Relaxed point defects in Zn2BeO3 (Imm2)

Each is one defect in a periodic cell, named by the atoms that it adds and removes. Nearby atoms may have rearranged, and its site needn't be the most stable one. Unless it was free, the lattice is the bulk crystal's, which may come from another functional.

O in place of one Be atom (Be15O49Zn32, charge +1, atomic moments summing to 0.9 μB), loosely relaxed in r2SCAN:
96
Lattice="5.9698 0 -8.7438 5.9698 0 8.7438 5.9698 -9.1037 0" pbc="T T T"
O 5.97 0.001 -8.518
O 8.956 -4.553 -7.445
Be 10.445 -4.557 -6.557
Be 7.466 -4.549 -6.556
Zn 10.315 -7.627 -6.485
Zn 7.595 -1.479 -6.485
O 10.46 -5.903 -5.647
O 7.452 -3.203 -5.646
O 7.462 0 -5.25
O 4.48 -0.001 -5.25
Zn 8.956 -6.007 -4.38
Zn 11.941 -6.026 -4.358
Zn 5.97 -3.08 -4.357
Zn 8.956 -3.098 -4.38
Be 2.985 -0.001 -4.351
Be 5.971 0 -4.351
Be 8.957 -0.001 -4.351
O 11.941 -7.756 -3.455
O 8.986 -7.736 -3.492
O 8.925 -1.369 -3.492
O 5.97 -1.349 -3.455
O 5.971 -4.556 -3.061
O 8.956 -4.553 -3.064
O 11.941 -4.55 -3.061
Zn 7.495 -7.607 -2.227
Zn 10.446 -7.64 -2.187
Zn 13.435 -7.639 -2.187
Be 10.448 -4.56 -2.173
Be 13.434 -4.558 -2.173
Be 4.475 -4.547 -2.175
Be 7.466 -4.545 -2.175
Zn 4.476 -1.465 -2.188
Zn 7.464 -1.465 -2.187
Zn 10.417 -1.502 -2.227
O 7.471 -5.908 -1.255
O 10.454 -5.903 -1.263
O 13.429 -5.901 -1.263
O 4.482 -3.204 -1.264
O 7.458 -3.203 -1.263
O 10.444 -3.199 -1.253
O 1.953 0.001 -1.117
O 9.988 -0.005 -1.116
O 4.573 -0.001 -0.874
O 7.37 -0.001 -0.874
Zn 5.971 -5.967 -0.061
Zn 11.94 -3.124 -0.05
Zn 8.975 -6.027 0.001
Zn 11.942 -6.047 0.001
Zn 14.908 -6.03 0
Zn 3.003 -3.076 0
Zn 5.969 -3.053 0
Zn 8.937 -3.078 0.001
Be 3.123 0 -0.023
Be 5.971 0.001 0.015
Be 8.819 -0.002 -0.022
O 8.982 -7.759 0.927
O 11.941 -7.751 0.947
O 14.902 -7.76 0.927
O 5.97 -1.351 0.949
O 3.01 -1.345 0.927
O 8.929 -1.347 0.928
O 5.971 -7.903 1.04
O 11.938 -1.214 1.044
O 5.971 -4.58 1.283
O 8.956 -4.552 1.301
O 11.941 -4.523 1.284
Zn 10.472 -7.628 2.213
Zn 13.411 -7.628 2.212
Be 7.467 -4.558 2.188
Be 10.446 -4.548 2.188
Zn 4.5 -1.477 2.213
Zn 7.439 -1.478 2.214
Zn 7.599 -7.627 2.258
Zn 10.312 -1.478 2.26
O 7.452 -5.905 3.096
O 10.452 -5.885 3.107
O 13.429 -5.886 3.106
O 4.482 -3.22 3.106
O 7.458 -3.221 3.107
O 10.459 -3.202 3.098
O 4.482 -0.001 3.505
O 7.46 0 3.505
Zn 8.956 -6.008 4.365
Zn 11.941 -6.02 4.376
Zn 5.97 -3.086 4.376
Zn 8.954 -3.098 4.365
Be 5.971 -0.001 4.401
O 11.942 -7.752 5.308
O 8.926 -7.737 5.254
O 5.97 -1.354 5.308
O 8.985 -1.369 5.253
O 8.955 -4.553 5.68
Zn 10.42 -7.612 6.518
Zn 7.491 -1.496 6.518
O 10.442 -5.911 7.487
O 7.466 -3.196 7.489

O in place of one Be atom (Be15O49Zn32, charge -1, atomic moments summing to 0.9 μB), loosely relaxed in r2SCAN:
96
Lattice="5.9698 0 -8.7438 5.9698 0 8.7438 5.9698 -9.1037 0" pbc="T T T"
O 8.962 -4.567 -7.444
Zn 7.462 -1.503 -6.59
Zn 10.375 -7.661 -6.541
O 10.463 -5.914 -5.666
O 7.475 -3.249 -5.624
O 4.484 -0.014 -5.276
O 7.458 -0.013 -5.273
Zn 11.938 -6.06 -4.381
Zn 8.974 -6.03 -4.378
Zn 5.973 -3.069 -4.396
Zn 8.943 -3.091 -4.37
Be 2.983 -0.008 -4.354
Be 5.97 -0.017 -4.374
Be 8.959 -0.007 -4.352
O 11.942 -7.777 -3.457
O 8.975 -7.747 -3.486
O 5.97 -1.354 -3.453
O 8.934 -1.372 -3.487
O 8.967 -4.564 -3.073
O 11.94 -4.595 -3.07
O 5.971 -4.539 -3.066
Zn 10.433 -7.683 -2.189
Zn 13.451 -7.682 -2.187
Be 10.448 -4.593 -2.172
Be 13.432 -4.591 -2.173
Be 7.488 -4.534 -2.19
Zn 4.462 -1.45 -2.186
Zn 10.432 -1.518 -2.167
Zn 7.479 -1.449 -2.187
Zn 7.466 -7.645 -2.141
O 7.491 -5.87 -1.277
O 10.45 -5.944 -1.268
O 13.432 -5.942 -1.27
O 10.445 -3.259 -1.266
O 4.471 -3.192 -1.264
O 7.469 -3.191 -1.265
O 2.015 -0.043 -1.11
O 9.927 -0.043 -1.108
O 4.602 -0.014 -0.853
O 7.339 -0.014 -0.852
O 5.971 -8.279 -0.193
Zn 5.968 -5.74 -0.114
Zn 11.943 -6.068 -0.004
Zn 8.967 -6.049 0.005
Zn 14.913 -6.05 0.002
Zn 2.968 -3.072 0.009
Zn 8.971 -3.071 0.008
Zn 11.939 -3.107 0.004
Zn 5.97 -2.973 -0.018
Be 3.126 -0.033 -0.007
Be 5.97 0 0.048
Be 8.815 -0.033 -0.007
O 8.989 -7.774 0.935
O 14.894 -7.774 0.935
O 5.972 -7.427 0.949
O 11.941 -7.76 0.973
O 11.939 -1.551 1.033
O 3.05 -1.365 0.955
O 8.887 -1.365 0.955
O 5.969 -1.332 0.996
O 8.95 -4.567 1.301
O 11.941 -4.622 1.312
O 5.971 -4.458 1.311
Zn 7.539 -7.662 2.204
Zn 10.464 -7.641 2.228
Zn 13.42 -7.639 2.225
Be 10.463 -4.577 2.204
Be 13.419 -4.577 2.204
Be 4.479 -4.544 2.196
Be 7.462 -4.546 2.197
Zn 4.487 -1.5 2.25
Zn 7.449 -1.504 2.25
Zn 10.446 -1.505 2.152
O 7.447 -5.916 3.079
O 10.447 -5.914 3.135
O 13.436 -5.914 3.133
O 4.483 -3.233 3.146
O 7.458 -3.235 3.146
O 10.438 -3.25 3.121
O 4.492 -0.009 3.525
O 7.449 -0.008 3.523
Zn 8.938 -6.027 4.367
Zn 11.944 -6.031 4.4
Zn 5.971 -3.097 4.407
Zn 8.969 -3.09 4.372
Be 5.972 -0.004 4.432
O 11.941 -7.758 5.336
O 8.937 -7.745 5.259
O 5.971 -1.366 5.335
O 8.98 -1.372 5.255
O 8.944 -4.561 5.671
Zn 10.446 -7.645 6.605
Be 10.423 -4.534 6.553
Zn 7.483 -1.519 6.573
O 10.419 -5.869 7.466
O 7.464 -3.258 7.478

Zn in place of one O atom (Be16O47Zn33, charge +2), loosely relaxed in r2SCAN:
96
Lattice="5.9698 0 -8.7438 5.9698 0 8.7438 5.9698 -9.1037 0" pbc="T T T"
O 8.748 -4.56 -7.475
Zn 10.44 -7.665 -6.595
Zn 7.458 -1.492 -6.554
Be 9.732 -4.556 -6.304
O 10.447 -5.836 -5.693
O 7.473 -3.227 -5.61
O 10.449 -9.1 -5.265
O 7.46 0 -5.266
Be 5.97 -0.013 -4.371
Be 8.953 -0.01 -4.373
Zn 8.904 -6.085 -4.289
Zn 11.943 -6.073 -4.304
Zn 5.969 -3.088 -4.345
Zn 8.904 -3.03 -4.288
O 11.94 -7.776 -3.45
O 5.97 -1.353 -3.454
O 8.963 -7.786 -3.439
O 8.957 -1.332 -3.433
O 5.97 -4.571 -3.066
O 8.975 -4.558 -3.089
O 11.94 -4.565 -3.095
Zn 7.459 -7.656 -2.181
Zn 10.448 -7.66 -2.167
Zn 13.431 -7.658 -2.165
Be 7.465 -4.564 -2.184
Be 10.454 -4.564 -2.172
Be 13.426 -4.561 -2.172
Zn 4.491 -1.477 -2.175
Zn 7.45 -1.476 -2.174
Zn 10.453 -1.473 -2.173
O 7.48 -5.914 -1.289
O 10.463 -5.914 -1.28
O 13.418 -5.911 -1.28
O 4.468 -3.22 -1.284
O 7.473 -3.219 -1.281
O 10.461 -3.215 -1.28
O 1.491 -0.006 -0.872
O 4.479 -0.021 -0.869
O 7.461 -0.021 -0.869
O 10.448 -0.007 -0.872
Zn 5.97 -5.94 -0.06
Be 5.969 -9.092 0.01
Zn 8.966 -6.064 -0.036
Zn 11.942 -6.066 -0.006
Zn 14.912 -6.061 -0.032
Zn 5.969 -3.205 -0.035
Zn 2.977 -3.061 -0.039
Zn 8.966 -3.061 -0.035
Zn 11.939 -3.069 -0.005
Be 2.985 -0.01 0.014
Be 5.97 -0.039 0.01
Be 8.955 -0.01 0.014
O 8.966 -7.759 0.926
O 11.94 -7.791 0.933
O 14.912 -7.758 0.925
O 5.969 -7.695 0.896
O 2.974 -1.365 0.923
O 5.97 -1.437 0.898
O 8.966 -1.364 0.924
O 11.941 -1.34 0.933
O 9.161 -4.562 1.268
O 11.939 -4.567 1.299
Zn 5.97 -4.603 1.963
Zn 7.466 -7.67 2.149
Zn 4.472 -1.462 2.149
Zn 7.468 -1.46 2.149
Zn 10.457 -7.639 2.191
Zn 13.423 -7.638 2.191
Be 10.577 -4.561 2.19
Be 13.3 -4.563 2.189
Zn 10.452 -1.487 2.19
Be 8.179 -4.556 2.439
O 7.464 -5.838 3.048
O 10.435 -5.901 3.132
O 13.444 -5.901 3.132
O 4.465 -3.281 3.056
O 7.474 -3.28 3.055
O 10.436 -3.224 3.133
O 4.477 -0.028 3.48
O 7.462 -0.027 3.48
Zn 11.94 -6.057 4.394
Zn 5.968 -3.07 4.421
Be 5.97 -0.016 4.373
Be 8.956 -0.009 4.371
Zn 9.006 -6.084 4.455
Zn 9.006 -3.03 4.457
O 8.945 -7.787 5.304
O 11.939 -7.784 5.296
O 5.97 -1.365 5.283
O 8.954 -1.332 5.31
O 8.935 -4.558 5.655
Zn 10.448 -7.658 6.562
Be 10.444 -4.567 6.56
Zn 7.459 -1.471 6.571
O 10.43 -5.917 7.456
O 7.448 -3.213 7.464

Zn in place of one O atom (Be16O47Zn33, charge +4), loosely relaxed in r2SCAN:
96
Lattice="5.9698 0 -8.7438 5.9698 0 8.7438 5.9698 -9.1037 0" pbc="T T T"
O 8.739 -4.553 -7.517
Zn 10.408 -7.703 -6.571
Zn 7.452 -1.495 -6.566
Be 9.673 -4.552 -6.337
O 10.455 -5.832 -5.764
O 7.484 -3.221 -5.627
O 4.48 -0.019 -5.258
O 7.464 -0.02 -5.257
Zn 5.97 -3.091 -4.368
Be 5.971 -0.043 -4.378
Zn 8.885 -6.065 -4.298
Zn 8.888 -3.033 -4.298
Zn 11.939 -6.137 -4.231
O 8.993 -7.77 -3.46
O 5.971 -1.378 -3.453
O 8.994 -1.331 -3.458
O 11.942 -7.822 -3.439
O 11.941 -4.55 -3.162
O 5.971 -4.55 -3.053
O 8.965 -4.549 -3.1
Zn 7.491 -7.675 -2.23
Zn 10.451 -7.66 -2.154
Zn 13.43 -7.661 -2.151
Be 4.491 -4.553 -2.187
Be 10.437 -4.55 -2.199
Be 7.451 -4.549 -2.187
Zn 4.452 -1.426 -2.23
Zn 7.489 -1.426 -2.231
Zn 10.453 -1.441 -2.151
O 7.507 -5.896 -1.28
O 10.472 -5.899 -1.322
O 13.41 -5.898 -1.322
O 4.435 -3.205 -1.281
O 7.497 -3.203 -1.277
O 10.47 -3.202 -1.321
O 7.457 -9.078 -0.867
O 16.425 -9.078 -0.865
O 4.485 -0.024 -0.867
O 7.457 -0.024 -0.865
Zn 5.979 -6.363 -0.29
Zn 5.962 -2.739 -0.29
Be 11.94 -9.07 0.017
Zn 9.013 -6.064 -0.044
Zn 14.872 -6.066 -0.049
Zn 11.942 -6.018 -0.037
Zn 11.939 -3.084 -0.037
Zn 2.928 -3.039 -0.045
Zn 9.008 -3.037 -0.049
Be 2.987 0 0.019
Be 8.956 0 0.02
Be 11.942 -0.034 0.016
O 8.968 -7.747 0.917
O 11.938 -7.731 0.908
O 14.911 -7.747 0.917
O 2.974 -1.356 0.917
O 8.97 -1.357 0.917
O 11.944 -1.371 0.909
O 5.971 -7.751 0.965
O 5.971 -1.351 0.966
O 9.172 -4.55 1.227
O 11.941 -4.551 1.293
Zn 7.501 -7.705 2.173
Zn 10.46 -7.608 2.177
Zn 13.416 -7.609 2.174
Be 13.292 -4.552 2.174
Be 10.589 -4.55 2.174
Zn 10.466 -1.492 2.174
Zn 4.44 -1.4 2.174
Zn 7.503 -1.401 2.173
Be 8.238 -4.549 2.406
Zn 5.971 -4.553 2.528
O 7.456 -5.831 2.976
O 4.486 -3.273 2.977
O 7.455 -3.272 2.979
O 10.428 -5.881 3.116
O 13.451 -5.884 3.115
O 10.429 -3.218 3.115
O 10.449 -9.083 3.487
O 13.433 -9.084 3.485
Be 8.957 -9.103 4.359
Be 11.942 -9.058 4.365
Be 14.926 -9.102 4.357
Zn 9.023 -6.068 4.444
Zn 11.942 -6.01 4.377
Zn 9.027 -3.036 4.446
Zn 5.971 -2.963 4.511
O 8.919 -7.77 5.286
O 11.941 -7.724 5.292
O 5.97 -1.279 5.304
O 8.919 -1.332 5.284
O 8.946 -4.552 5.643
Zn 10.423 -7.675 6.514
Be 7.475 -4.55 6.544
Zn 7.461 -1.441 6.589
O 7.439 -3.201 7.422
O 10.414 -5.898 7.467

Zn in place of one O atom (Be16O47Zn33, charge +3, atomic moments summing to 0.7 μB), loosely relaxed in r2SCAN:
96
Lattice="5.9698 0 -8.7438 5.9698 0 8.7438 5.9698 -9.1037 0" pbc="T T T"
Be 5.971 -0.013 -8.731
O 8.745 -4.564 -7.49
Zn 10.424 -7.694 -6.57
Zn 7.456 -1.5 -6.552
Be 9.698 -4.562 -6.305
O 10.462 -5.833 -5.733
O 7.48 -3.233 -5.61
O 4.478 -0.016 -5.253
O 7.464 -0.016 -5.253
Be 5.971 -0.026 -4.365
Be 8.956 -0.009 -4.368
Zn 8.903 -6.087 -4.29
Zn 11.939 -6.086 -4.302
Zn 5.97 -3.094 -4.346
Zn 8.901 -3.031 -4.286
O 11.94 -7.782 -3.457
O 8.974 -7.783 -3.437
O 5.97 -1.365 -3.441
O 8.974 -1.337 -3.433
O 5.969 -4.568 -3.051
O 8.97 -4.562 -3.093
O 11.939 -4.563 -3.121
Zn 7.475 -7.659 -2.189
Zn 10.461 -7.667 -2.165
Zn 13.418 -7.663 -2.164
Be 7.465 -4.562 -2.182
Be 10.457 -4.565 -2.184
Be 13.421 -4.564 -2.185
Zn 4.47 -1.461 -2.188
Zn 7.471 -1.459 -2.188
Zn 10.465 -1.468 -2.165
O 7.493 -5.904 -1.267
O 10.47 -5.916 -1.296
O 13.41 -5.913 -1.296
O 4.447 -3.221 -1.267
O 7.487 -3.219 -1.268
O 10.468 -3.217 -1.295
O 1.488 0 -0.867
O 4.482 -0.024 -0.863
O 7.459 -0.023 -0.864
O 10.453 0 -0.866
Zn 5.971 -6.128 -0.139
Zn 5.966 -3.013 -0.13
Zn 9.003 -6.071 -0.035
Zn 11.942 -6.057 -0.015
Zn 14.877 -6.073 -0.036
Zn 2.934 -3.055 -0.036
Zn 8.999 -3.054 -0.036
Zn 11.938 -3.081 -0.013
Be 2.984 -0.011 0.02
Be 5.97 -0.014 0.012
Be 8.957 -0.011 0.02
O 8.965 -7.761 0.929
O 11.939 -7.776 0.932
O 14.914 -7.761 0.929
O 5.97 -7.721 0.938
O 2.974 -1.366 0.926
O 5.971 -1.411 0.933
O 8.967 -1.366 0.927
O 11.942 -1.356 0.931
O 9.164 -4.563 1.254
O 11.94 -4.568 1.3
Zn 5.966 -4.574 2.089
Zn 7.484 -7.693 2.174
Zn 10.459 -7.636 2.191
Zn 13.42 -7.637 2.192
Be 10.582 -4.564 2.188
Be 13.297 -4.567 2.188
Zn 10.458 -1.497 2.191
Zn 4.457 -1.441 2.166
Zn 7.485 -1.443 2.168
Be 8.21 -4.561 2.438
O 7.446 -5.833 3.011
O 4.488 -3.294 3.013
O 7.448 -3.295 3.016
O 10.429 -5.899 3.131
O 13.451 -5.902 3.131
O 10.429 -3.231 3.134
O 4.478 -0.015 3.489
O 7.463 -0.015 3.489
Be 11.941 -9.102 4.378
Zn 11.94 -6.043 4.392
Zn 5.965 -3.042 4.437
Be 8.955 -0.01 4.375
Zn 9.007 -6.087 4.454
Zn 9.007 -3.033 4.458
O 8.936 -7.782 5.308
O 11.941 -7.765 5.306
O 5.971 -1.347 5.285
O 8.938 -1.338 5.309
O 8.939 -4.562 5.651
Zn 10.438 -7.662 6.555
Be 10.444 -4.564 6.563
Zn 7.45 -1.467 6.578
O 7.438 -3.215 7.447
O 10.418 -5.906 7.476

Be in place of one O atom (Be17O47Zn32, charge +2), loosely relaxed in r2SCAN:
96
Lattice="5.9698 0 -8.7438 5.9698 0 8.7438 5.9698 -9.1037 0" pbc="T T T"
O 8.957 -4.468 -7.409
Zn 10.766 -7.566 -6.552
Be 7.466 -4.511 -6.533
Be 10.457 -4.52 -6.503
Zn 7.475 -1.485 -6.521
O 10.437 -5.882 -5.619
O 7.447 -3.198 -5.593
O 10.483 -9.063 -5.311
O 13.42 -9.074 -5.284
Be 9.002 -9.087 -4.392
Be 11.95 -9.091 -4.367
Zn 8.969 -6.028 -4.355
Zn 5.947 -3.064 -4.364
Zn 11.938 -6.016 -4.349
Zn 8.931 -3.089 -4.324
O 8.985 -7.764 -3.449
O 11.939 -7.755 -3.44
O 5.966 -1.34 -3.449
O 8.946 -1.317 -3.434
O 5.913 -4.581 -3.039
O 8.91 -4.574 -3.027
O 11.926 -4.552 -3.041
Be 4.473 -4.419 -2.277
Zn 7.516 -7.595 -2.182
Zn 10.458 -7.617 -2.176
Zn 13.419 -7.628 -2.186
Be 10.419 -4.55 -2.157
Be 13.399 -4.555 -2.172
Zn 4.494 -1.453 -2.167
Zn 7.447 -1.515 -2.195
Zn 10.459 -1.47 -2.236
Be 7.42 -4.581 -2.121
O 13.39 -5.906 -1.258
O 4.465 -3.227 -1.25
O 7.426 -3.216 -1.254
O 10.434 -3.163 -1.27
O 7.381 -5.924 -1.17
O 10.42 -5.891 -1.233
O 16.753 -8.983 -0.971
O 10.432 -9.093 -0.851
O 1.585 -0.031 -0.905
O 7.357 -0.022 -0.879
Be 16.275 -7.729 -0.184
Be 8.984 -9.098 0.041
Zn 8.94 -6.018 0.032
Zn 11.893 -6.041 0.03
Zn 14.78 -5.817 0.026
Zn 5.953 -3.091 0.024
Zn 8.929 -3.115 -0.017
Zn 11.937 -3.125 -0.019
Zn 2.977 -3.001 0.005
Be 5.879 -0.011 0.044
Be 8.499 -0.1 0.18
Zn 6.083 -6.172 0.298
O 15.035 -7.825 0.792
O 8.895 -1.376 0.921
O 11.973 -1.36 0.896
O 8.901 -7.755 0.96
O 11.965 -7.766 0.962
O 5.946 -1.357 0.951
O 2.99 -1.325 0.961
O 5.967 -4.522 1.344
O 8.947 -4.538 1.32
O 11.949 -4.546 1.306
Zn 7.305 -7.618 2.099
Zn 10.421 -7.617 2.199
Zn 13.457 -7.599 2.216
Be 7.46 -4.551 2.23
Be 10.44 -4.532 2.193
Zn 7.407 -1.558 2.242
Zn 4.469 -1.472 2.24
Zn 10.438 -1.45 2.154
O 7.45 -5.91 3.114
O 10.449 -5.878 3.107
O 13.483 -5.881 3.073
O 10.45 -3.177 3.09
O 4.462 -3.19 3.166
O 7.464 -3.238 3.174
O 7.524 -0.011 3.437
O 10.463 -9.079 3.511
Be 12.005 -9.096 4.333
Zn 8.935 -6.015 4.333
Zn 11.981 -5.953 4.295
Be 8.934 -9.091 4.355
Zn 5.956 -3.084 4.408
Zn 8.981 -3.088 4.374
O 12.09 -7.711 5.18
O 8.921 -7.748 5.28
O 6.004 -1.315 5.284
O 9.018 -1.347 5.261
O 8.993 -4.589 5.708
Zn 10.541 -7.579 6.223
Zn 7.529 -1.509 6.477
O 7.471 -3.2 7.47
O 10.436 -6.332 7.773
Be 6.169 -0.294 8.534

Be in place of one O atom (Be17O47Zn32, charge +4), loosely relaxed in r2SCAN:
96
Lattice="5.9698 0 -8.7438 5.9698 0 8.7438 5.9698 -9.1037 0" pbc="T T T"
O 8.946 -4.543 -7.423
Be 7.462 -4.595 -6.505
Zn 10.239 -7.515 -6.396
Zn 7.479 -1.541 -6.221
O 10.464 -5.827 -5.591
O 7.428 -3.274 -5.571
O 10.487 -9.014 -5.261
O 13.368 -9.009 -5.279
Zn 8.973 -3.112 -4.386
Be 8.945 -9.056 -4.339
Be 11.921 -9.02 -4.319
Zn 8.957 -5.968 -4.289
Zn 11.935 -5.95 -4.291
Zn 5.947 -3.091 -4.276
O 8.847 -1.335 -3.568
O 5.968 -1.3 -3.464
O 8.971 -7.718 -3.429
O 11.933 -7.69 -3.419
O 5.976 -4.554 -3.011
O 8.999 -4.47 -2.996
O 11.915 -4.426 -3.03
Zn 10.404 -1.443 -2.488
Zn 7.446 -7.612 -2.202
Zn 13.431 -7.588 -2.178
Zn 10.449 -7.544 -2.168
Be 4.454 -4.514 -2.182
Be 7.477 -4.507 -2.172
Be 10.467 -4.483 -2.173
Zn 4.485 -1.43 -2.191
Zn 7.453 -1.419 -2.187
O 7.489 -5.894 -1.259
O 13.424 -5.844 -1.269
O 10.471 -5.785 -1.231
O 4.483 -3.166 -1.237
O 7.441 -3.163 -1.247
O 10.469 -2.859 -1.073
O 10.178 -0.085 -1.021
O 1.745 -0.029 -0.982
O 10.51 -9.054 -0.86
O 13.38 -9.067 -0.848
Zn 5.957 -5.677 -0.175
Be 9.13 -8.975 -0.06
Be 14.803 -9.006 -0.05
Be 10.55 -1.28 -0.093
Be 11.949 -9.063 0.026
Zn 11.962 -6.069 -0.004
Zn 8.981 -5.988 -0.004
Zn 14.898 -5.986 -0.011
Zn 12.024 -3.338 0.004
Zn 8.851 -3.16 0.041
Zn 3.013 -3.107 0.015
Zn 5.961 -2.964 0.024
Be 1.287 -0.864 0.185
O 11.911 -1.366 0.798
O 8.93 -7.715 0.928
O 14.975 -7.721 0.918
O 2.701 -1.275 0.909
O 9.168 -1.321 0.882
O 11.946 -7.737 0.952
O 5.965 -1.29 0.976
O 8.96 -4.564 1.339
O 5.972 -4.521 1.306
O 11.95 -4.629 1.363
Zn 10.492 -7.56 2.21
Zn 13.421 -7.572 2.191
Be 10.46 -4.566 2.237
Be 4.459 -4.516 2.194
Be 7.48 -4.521 2.209
Zn 4.444 -1.415 2.183
Zn 7.513 -1.422 2.175
Zn 7.693 -7.5 2.358
Zn 10.486 -1.474 2.401
O 7.494 -3.154 3.06
O 10.48 -3.214 3.133
O 4.451 -3.148 3.056
O 10.432 -5.883 3.163
O 13.469 -5.906 3.168
O 7.44 -5.829 3.164
O 10.411 -9.06 3.466
O 13.478 -9.057 3.464
Be 11.967 -9.061 4.338
Zn 5.98 -3.071 4.278
Be 8.96 -9.044 4.38
Zn 8.968 -5.979 4.444
Zn 11.944 -6.006 4.402
Zn 8.954 -3.079 4.358
O 6.002 -1.327 5.193
O 9.016 -1.325 5.237
O 11.937 -7.76 5.298
O 8.939 -7.734 5.299
O 8.947 -4.495 5.702
Zn 7.493 -1.513 6.395
Zn 10.452 -7.635 6.553
Be 7.474 -4.493 6.571
O 10.419 -5.905 7.472
O 7.483 -3.128 7.498

Be in place of one O atom (Be17O47Zn32, charge +3, atomic moments summing to 0.6 μB), loosely relaxed in r2SCAN:
96
Lattice="5.9698 0 -8.7438 5.9698 0 8.7438 5.9698 -9.1037 0" pbc="T T T"
O 8.941 -4.519 -7.422
Zn 10.549 -7.509 -6.611
Be 7.462 -4.576 -6.507
Zn 7.495 -1.5 -6.195
O 10.454 -5.833 -5.616
O 7.426 -3.249 -5.572
O 10.491 -8.966 -5.288
O 13.371 -8.947 -5.304
Be 8.965 -9.028 -4.368
Zn 8.96 -3.137 -4.359
Be 11.925 -8.99 -4.339
Zn 8.983 -6.007 -4.333
Zn 11.929 -5.958 -4.329
Zn 5.95 -3.085 -4.268
O 8.834 -1.328 -3.589
O 5.97 -1.28 -3.479
O 8.965 -7.721 -3.41
O 11.932 -7.677 -3.406
O 5.975 -4.556 -3.013
O 8.985 -4.512 -2.993
O 11.914 -4.452 -3.028
Zn 10.391 -1.432 -2.499
Zn 7.442 -7.584 -2.187
Zn 13.435 -7.579 -2.172
Zn 10.447 -7.534 -2.16
Be 10.455 -4.497 -2.168
Zn 4.493 -1.41 -2.192
Zn 7.448 -1.409 -2.19
Be 4.49 -4.536 -2.145
Be 7.439 -4.532 -2.135
O 7.44 -3.15 -1.263
O 4.478 -3.149 -1.255
O 7.445 -5.892 -1.2
O 10.467 -5.788 -1.204
O 13.429 -5.844 -1.243
O 10.462 -2.877 -1.102
O 10.172 -0.087 -1.029
O 1.745 -0.031 -0.988
O 13.378 -9.062 -0.844
O 10.509 -9.046 -0.849
Be 10.545 -1.272 -0.093
Be 11.95 -9.068 0.042
Be 9.124 -8.967 -0.048
Be 14.802 -8.997 -0.045
Zn 11.963 -6.083 0.026
Zn 8.965 -5.99 0.022
Zn 14.919 -5.981 0.009
Zn 12.027 -3.333 -0.023
Zn 8.845 -3.159 0.029
Zn 3.017 -3.099 0.004
Zn 5.956 -3.033 0.015
Zn 5.97 -5.993 0.072
Be 1.277 -0.852 0.19
O 11.903 -1.379 0.78
O 8.908 -7.72 0.942
O 14.992 -7.724 0.925
O 2.694 -1.275 0.908
O 9.17 -1.326 0.876
O 11.945 -7.75 0.987
O 5.965 -1.319 0.962
O 5.972 -4.505 1.32
O 8.966 -4.542 1.343
O 11.951 -4.609 1.356
Zn 7.356 -7.476 2.13
Zn 10.433 -7.556 2.213
Zn 13.476 -7.569 2.197
Be 10.461 -4.551 2.236
Be 4.465 -4.505 2.202
Be 7.473 -4.51 2.22
Zn 4.457 -1.413 2.189
Zn 7.505 -1.427 2.177
Zn 10.473 -1.452 2.418
O 7.448 -5.832 3.148
O 10.484 -3.198 3.136
O 4.443 -3.14 3.08
O 7.499 -3.147 3.088
O 10.442 -5.869 3.159
O 13.461 -5.889 3.164
O 10.414 -9.058 3.47
O 13.474 -9.059 3.463
Be 11.967 -9.056 4.338
Zn 5.977 -3.082 4.297
Be 8.94 -9.013 4.356
Zn 8.947 -6.016 4.399
Zn 11.945 -6.009 4.399
Zn 8.968 -3.092 4.381
O 5.999 -1.328 5.197
O 9.034 -1.314 5.218
O 11.94 -7.757 5.305
O 8.952 -7.733 5.321
O 8.963 -4.535 5.703
Zn 7.509 -1.493 6.379
Zn 10.465 -7.603 6.573
Be 7.488 -4.509 6.57
O 10.475 -5.9 7.538
O 7.49 -3.127 7.473
